Relaxed crystal structures

Fe4Co5 (I4/mmm), relaxed in PBEsol:
{"group": "I4/mmm", "cell": {"a": 8.386, "c": 2.795}, "sites": [["Fe", "8h", 0.3334, 0.3334, 0], ["Co", "2a", 0, 0, 0], ["Co", "8i", 0.3318, 0, 0]]}

Co7Ni2 (P-31m), relaxed in PBEsol:
{"group": "P-31m", "cell": {"a": 4.242, "c": 6.001}, "sites": [["Co", "1a", 0, 0, 0], ["Co", "6k", 0.3327, 0, 0.3353], ["Ni", "2c", "1/3", "2/3", 0]]}

CrRh7 (Fm-3m), relaxed in r2SCAN:
{"group": "Fm-3m", "cell": {"a": 7.591}, "sites": [["Cr", "4a", 0, 0, 0], ["Rh", "4b", 0.5, 0.5, 0.5], ["Rh", "24d", 0, 0.25, 0.25]]}

MnB4 (Pnnm), no spin, relaxed in r2SCAN:
{"group": "Pnnm", "cell": {"a": 4.614, "b": 5.324, "c": 2.916}, "sites": [["Mn", "2a", 0, 0, 0], ["B", "4g", 0.1643, 0.3691, 0], ["B", "4g", 0.2352, 0.6845, 0]]}

Fe5Zn3 (Cmmm), relaxed in r2SCAN:
{"group": "Cmmm", "cell": {"a": 3.2, "b": 3.88, "c": 16.005}, "sites": [["Zn", "2a", 0, 0, 0], ["Fe", "4l", 0, 0.5, 0.1268], ["Fe", "4k", 0, 0, 0.2479], ["Zn", "4l", 0, 0.5, 0.3751], ["Fe", "2d", 0, 0, 0.5]]}

Fe5Zn3 (Cmmm), relaxed in r2SCAN:
{"group": "Cmmm", "cell": {"a": 2.965, "b": 4.088, "c": 16.566}, "sites": [["Zn", "2a", 0, 0, 0], ["Zn", "4l", 0, 0.5, 0.1348], ["Fe", "4k", 0, 0, 0.2602], ["Fe", "4l", 0, 0.5, 0.3803], ["Fe", "2d", 0, 0, 0.5]]}
